Relaxed structures: P4/nmm PrOCl(001) on P4/nmm NdOCl(001)

1 cell of PrOCl(001) on 1 of NdOCl(001), with [010] along [100]; the film is strained by −0.9% and −0.9% in the plane and +1.2% along its normal. The learned potential PET-MAD placed the film on the substrate, for up to three pairs of terminations. DFT then relaxed up to 6 Å on each side of the interface, with the rest of the substrate held and the rest of the film rigid, and the same atoms of each slab alone.

The interface (12 Cl, 6 Nd, 12 O and 6 Pr atoms), relaxed in r2SCAN+rVV10:
36
Lattice="4.0312 0 0 0 4.0312 0 0 0 53.76" pbc="T T F"
Cl 2.015 0.002 6.852
Nd 0.002 2.016 8.29
O 0.005 0.001 9.535
O 2.02 2.016 9.533
Nd 2.018 0.002 10.772
Cl 0 2.016 12.164
Cl 2.016 0 13.897
Nd 0 2.016 15.227
O 0 0 16.413
O 2.016 2.016 16.413
Nd 2.016 0 17.599
Cl 0 2.016 18.93
Cl 2.016 0 20.662
Nd 0 2.016 22.015
O 4.031 0.001 23.206
O 2.015 2.017 23.206
Nd 2.015 0.001 24.398
Cl 4.03 2.017 25.741
Cl 2.014 0.003 27.519
Pr 4.029 2.019 28.871
O 4.029 0.003 30.093
O 2.014 2.019 30.093
Pr 2.014 0.003 31.314
Cl 4.029 2.019 32.654
Cl 2.013 0.003 34.42
Pr 4.029 2.018 35.761
O 4.029 0.002 36.98
O 2.013 2.019 36.978
Pr 2.013 0.003 38.197
Cl 4.029 2.019 39.538
Cl 2.013 0.003 41.304
Pr 4.029 2.019 42.687
O 0.002 0.004 43.927
O 2.018 2.019 43.925
Pr 2.014 0.003 45.17
Cl 4.029 2.02 46.607

The strained slab of P4/nmm PrOCl(001) alone (6 Cl, 6 O and 6 Pr atoms), relaxed in r2SCAN+rVV10:
18
Lattice="4.0312 0 0 0 4.0312 0 0 0 33.6" pbc="T T F"
Cl 2.009 0.007 7.271
Pr 4.024 2.023 8.694
O 4.024 0.007 9.912
O 2.008 2.023 9.912
Pr 2.009 0.007 11.13
Cl 4.024 2.022 12.475
Cl 2.008 0.006 14.241
Pr 4.023 2.022 15.582
O 4.024 0.006 16.8
O 2.008 2.023 16.798
Pr 2.008 0.007 18.017
Cl 4.024 2.022 19.359
Cl 2.008 0.006 21.125
Pr 4.024 2.022 22.507
O 4.027 0.007 23.747
O 2.012 2.023 23.745
Pr 2.008 0.007 24.991
Cl 4.023 2.024 26.427
